Relaxed structures: Fm-3m CaO(100) on P63/mmc Mg3BN3(10-12)

5 cells of CaO(100) on 1 of Mg3BN3(10-12), with [011] along [1-210]; the film is strained by +3.9% and +1.0% in the plane and −0.9% along its normal. The learned potential PET-MAD placed the film on the substrate, for up to three pairs of terminations. DFT then relaxed up to 6 Å on each side of the interface, with the rest of the substrate held and the rest of the film rigid, and the same atoms of each slab alone.

The interface (14 B, 40 Ca, 42 Mg, 42 N and 40 O atoms), relaxed in r2SCAN+rVV10:
178
Lattice="3.5211 0 0 0 17.1135 0 0 0 51.2" pbc="T T F"
Mg 1.794 5.331 6.774
Mg 0.037 7.928 6.756
N 0.035 6.022 7.385
N 1.792 3.397 7.591
B 1.698 2.09 7.848
N 0.969 11.634 7.908
Mg 3.325 16.734 7.909
B 0.494 10.426 8.033
N 1.588 0.808 8.225
Mg 0.026 4.116 8.413
N 0.126 9.128 8.353
Mg 2.783 12.804 8.361
N 3.194 14.856 8.425
Mg 0.098 6.995 9.337
Mg 1.435 14.88 9.511
Mg 1.909 9.179 9.595
N 1.853 7.199 10.292
Mg 1.72 0.789 10.425
N 1.822 12.947 10.42
N 0.058 4.314 10.451
B 1.762 11.696 10.81
B 0.011 3.037 10.852
Mg 1.821 5.324 11.059
N 3.484 1.76 11.235
N 1.731 16.075 11.24
N 1.766 10.405 11.267
Mg 1.788 14.188 12.033
Mg 1.761 7.945 12.212
Mg 0 16.502 12.212
Mg 0 10.207 12.437
N 1.761 5.462 13.159
N 0 8.307 13.161
N 0 14.018 13.159
Mg 0 2.013 13.387
B 1.761 4.21 13.636
B 0 12.767 13.636
Mg 0 6.407 13.886
N 0 0.113 14.111
N 1.761 2.958 14.114
N 0 11.515 14.114
Mg 0 15.327 14.836
Mg 1.761 0.475 15.061
Mg 0 9.032 15.061
Mg 1.761 11.294 15.286
N 0 6.548 16.008
N 1.761 9.394 16.011
N 1.761 15.105 16.008
Mg 1.761 3.099 16.236
B 0 5.297 16.485
B 1.761 13.854 16.485
Mg 1.761 7.494 16.735
N 1.761 1.199 16.96
N 0 4.045 16.963
N 1.761 12.602 16.963
Mg 1.761 16.413 17.685
Mg 0 1.562 17.91
Mg 1.761 10.118 17.91
Mg 0 12.38 18.135
N 1.761 7.635 18.857
N 0 10.481 18.86
N 0 16.192 18.857
Mg 0 4.186 19.085
B 1.761 6.383 19.334
B 0 14.94 19.334
Mg 0 8.581 19.584
N 0 2.286 19.809
N 1.761 5.132 19.812
N 0 13.689 19.812
Mg 0 0.386 20.534
Mg 1.755 2.711 20.698
Mg 0.054 11.113 20.862
Mg 1.773 13.449 20.976
N 1.755 0.09 21.649
N 0.075 8.874 21.798
N 1.817 11.604 21.834
Mg 1.653 5.3 21.896
B 3.507 7.586 22.137
B 1.803 15.961 22.168
N 3.419 6.291 22.483
N 1.604 3.39 22.614
Mg 1.852 9.795 22.738
N 1.842 14.737 22.685
Mg 1.653 1.412 23.193
Mg 3.346 3.57 23.573
Mg 1.912 12.647 23.631
Mg 0.115 14.792 24.026
N 3.432 1.464 24.398
Mg 3.397 6.409 24.516
N 0.138 12.906 24.716
B 3.244 0.196 24.904
N 2.041 9.792 24.996
B 1.813 8.488 25.236
N 1.662 7.142 25.346
N 2.988 16.134 25.397
N 3.322 4.349 25.511
Mg 0.464 11.139 25.571
Mg 1.047 2.497 25.781
Mg 1.537 5.184 26.142
Ca 3.057 13.803 27.03
O 0.736 11.671 27.523
O 1.272 1.941 27.629
Ca 2.779 16.86 27.725
O 1.104 15.303 27.908
Ca 2.809 7.054 28.033
Ca 2.538 10.218 27.985
Ca 3.031 3.531 28.075
O 1.317 5.195 28.059
O 0.974 8.541 28.111
O 2.859 0.051 30.149
Ca 1.121 1.641 30.248
Ca 0.985 12.07 30.201
Ca 1.06 15.29 30.175
O 2.903 3.421 30.292
Ca 1.124 5.193 30.344
O 2.84 6.86 30.319
O 2.735 10.301 30.267
O 2.799 13.647 30.314
Ca 0.995 8.628 30.356
Ca 2.823 0.01 32.634
O 1.062 1.721 32.634
Ca 2.823 3.432 32.634
O 1.062 5.144 32.634
Ca 2.823 6.855 32.634
O 1.062 8.566 32.634
Ca 2.823 10.278 32.634
O 1.062 11.989 32.634
Ca 2.823 13.7 32.634
O 1.062 15.412 32.634
O 2.823 0.01 35.008
Ca 1.062 1.721 35.008
O 2.823 3.432 35.008
Ca 1.062 5.144 35.008
O 2.823 6.855 35.008
Ca 1.062 8.566 35.008
O 2.823 10.278 35.008
Ca 1.062 11.989 35.008
O 2.823 13.7 35.008
Ca 1.062 15.412 35.008
Ca 2.823 0.01 37.382
O 1.062 1.721 37.382
Ca 2.823 3.432 37.382
O 1.062 5.144 37.382
Ca 2.823 6.855 37.382
O 1.062 8.566 37.382
Ca 2.823 10.278 37.382
O 1.062 11.989 37.382
Ca 2.823 13.7 37.382
O 1.062 15.412 37.382
O 2.823 0.01 39.757
Ca 1.062 1.721 39.757
O 2.823 3.432 39.757
Ca 1.062 5.144 39.757
O 2.823 6.855 39.757
Ca 1.062 8.566 39.757
O 2.823 10.278 39.757
Ca 1.062 11.989 39.757
O 2.823 13.7 39.757
Ca 1.062 15.412 39.757
Ca 2.824 0.009 42.124
O 1.06 1.72 42.117
Ca 2.824 3.432 42.124
O 1.06 5.143 42.117
Ca 2.824 6.855 42.124
O 1.06 8.566 42.117
Ca 2.824 10.278 42.124
O 1.06 11.989 42.117
Ca 2.824 13.7 42.124
O 1.06 15.411 42.117
O 2.821 0.006 44.43
O 2.821 3.429 44.43
O 2.821 6.852 44.43
O 2.821 10.274 44.43
O 2.821 13.697 44.43
Ca 1.062 1.718 44.454
Ca 1.062 5.141 44.454
Ca 1.062 8.564 44.454
Ca 1.062 11.987 44.454
Ca 1.062 15.409 44.454

The strained slab of Fm-3m CaO(100) alone (40 Ca and 40 O atoms), relaxed in r2SCAN+rVV10:
80
Lattice="3.5211 0 0 0 17.1135 0 0 0 30.24" pbc="T T F"
Ca 2.821 0.011 6.87
O 1.06 1.723 6.888
Ca 2.821 3.434 6.87
O 1.06 5.145 6.888
Ca 2.821 6.856 6.87
O 1.06 8.568 6.888
Ca 2.821 10.279 6.87
O 1.06 11.991 6.888
Ca 2.821 13.702 6.87
O 1.06 15.414 6.888
O 2.821 0.012 9.188
Ca 1.06 1.723 9.198
O 2.821 3.435 9.188
Ca 1.06 5.145 9.198
O 2.821 6.857 9.188
Ca 1.06 8.568 9.198
O 2.821 10.28 9.188
Ca 1.06 11.991 9.198
O 2.821 13.703 9.188
Ca 1.06 15.413 9.198
Ca 2.821 0.012 11.56
O 1.061 1.724 11.56
Ca 2.821 3.435 11.56
O 1.061 5.146 11.56
Ca 2.821 6.858 11.56
O 1.061 8.569 11.56
Ca 2.821 10.28 11.56
O 1.061 11.992 11.56
Ca 2.821 13.703 11.56
O 1.061 15.414 11.56
O 2.821 0.012 13.934
Ca 1.061 1.724 13.934
O 2.821 3.435 13.934
Ca 1.061 5.146 13.934
O 2.821 6.858 13.934
Ca 1.061 8.569 13.934
O 2.821 10.28 13.934
Ca 1.061 11.992 13.934
O 2.821 13.703 13.934
Ca 1.061 15.414 13.934
Ca 2.821 0.012 16.308
O 1.061 1.724 16.308
Ca 2.821 3.435 16.308
O 1.061 5.146 16.308
Ca 2.821 6.858 16.308
O 1.061 8.569 16.308
Ca 2.821 10.28 16.308
O 1.061 11.992 16.308
Ca 2.821 13.703 16.308
O 1.061 15.414 16.308
O 2.821 0.012 18.682
Ca 1.061 1.724 18.682
O 2.821 3.435 18.682
Ca 1.061 5.146 18.682
O 2.821 6.858 18.682
Ca 1.061 8.569 18.682
O 2.821 10.28 18.682
Ca 1.061 11.992 18.682
O 2.821 13.703 18.682
Ca 1.061 15.414 18.682
Ca 2.823 0.012 21.049
O 1.058 1.723 21.043
Ca 2.823 3.435 21.049
O 1.058 5.146 21.043
Ca 2.823 6.857 21.049
O 1.058 8.569 21.043
Ca 2.823 10.28 21.049
O 1.058 11.991 21.043
Ca 2.823 13.703 21.049
O 1.058 15.414 21.043
O 2.82 0.009 23.356
Ca 1.061 1.721 23.38
O 2.82 3.432 23.356
Ca 1.061 5.144 23.38
O 2.82 6.854 23.356
Ca 1.061 8.566 23.38
O 2.82 10.277 23.356
Ca 1.061 11.989 23.38
O 2.82 13.7 23.356
Ca 1.061 15.412 23.38

The interface (14 B, 40 Ca, 42 Mg, 42 N and 40 O atoms), relaxed in r2SCAN+rVV10:
178
Lattice="3.5211 0 0 0 17.1135 0 0 0 53.76" pbc="T T F"
N 1.754 13.83 7.249
Mg 3.515 14.464 7.768
Mg 1.751 12.015 7.881
N 3.512 11.492 8.895
N 1.761 3.378 9.12
B 1.762 2.095 9.426
B 0 10.268 9.43
Mg 0 16.954 9.472
N 1.762 0.811 9.841
Mg 0 3.975 9.775
N 3.518 15.018 9.825
N 0.004 9.112 10.07
Mg 3.516 13.045 10.379
Mg 0.002 7.224 10.922
Mg 1.758 15.183 10.863
Mg 1.764 9.23 11.121
N 1.758 12.967 11.661
N 0.002 4.38 11.804
N 1.762 7.217 11.77
Mg 1.761 0.891 11.988
B 1.758 11.745 12.21
B 0.001 3.12 12.274
Mg 1.762 5.317 12.5
N 0.001 1.858 12.714
N 1.76 16.11 12.698
N 1.761 10.516 12.753
Mg 1.759 14.226 13.462
Mg 1.761 7.945 13.678
Mg 0 16.502 13.678
Mg 0 10.207 13.904
N 1.761 5.462 14.626
N 0 8.307 14.628
N 0 14.018 14.626
Mg 0 2.013 14.853
B 1.761 4.21 15.103
B 0 12.767 15.103
Mg 0 6.407 15.353
N 0 0.113 15.578
N 1.761 2.958 15.58
N 0 11.515 15.58
Mg 0 15.327 16.302
Mg 1.761 0.475 16.528
Mg 0 9.032 16.528
Mg 1.761 11.294 16.753
N 0 6.548 17.475
N 1.761 9.394 17.477
N 1.761 15.105 17.475
Mg 1.761 3.099 17.703
B 0 5.297 17.952
B 1.761 13.854 17.952
Mg 1.761 7.494 18.202
N 1.761 1.199 18.427
N 0 4.045 18.43
N 1.761 12.602 18.43
Mg 1.761 16.413 19.152
Mg 0 1.562 19.377
Mg 1.761 10.118 19.377
Mg 0 12.38 19.602
N 1.761 7.635 20.324
N 0 10.481 20.326
N 0 16.192 20.324
Mg 0 4.186 20.552
B 1.761 6.383 20.801
B 0 14.94 20.801
Mg 0 8.581 21.051
N 0 2.286 21.276
N 1.761 5.132 21.279
N 0 13.689 21.279
Mg 0 0.386 22.001
Mg 1.76 2.728 22.157
Mg 3.506 11.251 22.221
Mg 1.765 13.51 22.503
N 1.764 0.012 23.115
N 3.494 8.698 23.172
N 1.744 11.571 23.18
Mg 1.68 5.35 23.447
B 3.457 7.484 23.729
B 1.818 15.911 23.709
Mg 1.726 9.67 23.9
N 1.72 3.451 24.026
N 3.416 6.252 24.268
N 1.872 14.697 24.273
Mg 1.732 1.348 24.713
Mg 3.48 3.409 24.865
Mg 1.769 12.393 25.061
N 3.47 1.575 25.642
Mg 0.389 14.541 25.812
N 1.691 9.579 26.039
N 3.493 12.439 26.095
Mg 3.255 6.49 26.359
Mg 3.446 10.546 26.546
B 1.577 8.359 26.583
B 0.341 1.03 26.805
N 1.481 7.128 27.079
N 1.258 14.62 27.683
N 0.777 0.382 27.845
Mg 2.944 13.379 27.907
Mg 2.499 16.298 28.093
Ca 1.183 7.689 29.798
O 2.948 9.501 29.854
O 2.917 12.809 29.869
Ca 1.018 1.092 30.024
Ca 1.11 4.357 30.032
O 2.925 6.051 29.99
Ca 1.165 11.128 29.993
O 2.828 2.732 30.118
Ca 1.025 14.672 30.053
O 2.728 16.291 30.095
O 1.105 4.381 32.348
Ca 2.885 6.077 32.313
O 1.137 7.792 32.271
Ca 2.9 9.43 32.283
O 1.128 11.178 32.281
Ca 2.867 12.894 32.335
O 1.065 0.93 32.377
Ca 2.844 2.665 32.38
O 1.087 14.559 32.368
Ca 2.819 16.361 32.364
Ca 1.103 0.925 34.697
O 2.864 2.636 34.697
Ca 1.103 4.348 34.697
O 2.864 6.059 34.697
Ca 1.103 7.771 34.697
O 2.864 9.482 34.697
Ca 1.103 11.193 34.697
O 2.864 12.905 34.697
Ca 1.103 14.616 34.697
O 2.864 16.327 34.697
O 1.103 0.925 37.071
Ca 2.864 2.636 37.071
O 1.103 4.348 37.071
Ca 2.864 6.059 37.071
O 1.103 7.771 37.071
Ca 2.864 9.482 37.071
O 1.103 11.193 37.071
Ca 2.864 12.905 37.071
O 1.103 14.616 37.071
Ca 2.864 16.327 37.071
Ca 1.103 0.925 39.445
O 2.864 2.636 39.445
Ca 1.103 4.348 39.445
O 2.864 6.059 39.445
Ca 1.103 7.771 39.445
O 2.864 9.482 39.445
Ca 1.103 11.193 39.445
O 2.864 12.905 39.445
Ca 1.103 14.616 39.445
O 2.864 16.327 39.445
O 1.103 0.925 41.819
Ca 2.864 2.636 41.819
O 1.103 4.348 41.819
Ca 2.864 6.059 41.819
O 1.103 7.771 41.819
Ca 2.864 9.482 41.819
O 1.103 11.193 41.819
Ca 2.864 12.905 41.819
O 1.103 14.616 41.819
Ca 2.864 16.327 41.819
Ca 1.104 0.925 44.187
O 2.861 2.636 44.18
Ca 1.104 4.348 44.187
O 2.861 6.059 44.18
Ca 1.104 7.77 44.187
O 2.861 9.481 44.18
Ca 1.104 11.193 44.187
O 2.861 12.904 44.18
Ca 1.104 14.616 44.187
O 2.861 16.327 44.18
O 1.102 0.922 46.493
Ca 2.864 2.634 46.517
O 1.102 4.345 46.493
Ca 2.864 6.057 46.517
O 1.102 7.767 46.493
Ca 2.864 9.479 46.517
O 1.102 11.19 46.493
Ca 2.864 12.902 46.517
O 1.102 14.613 46.493
Ca 2.864 16.325 46.517
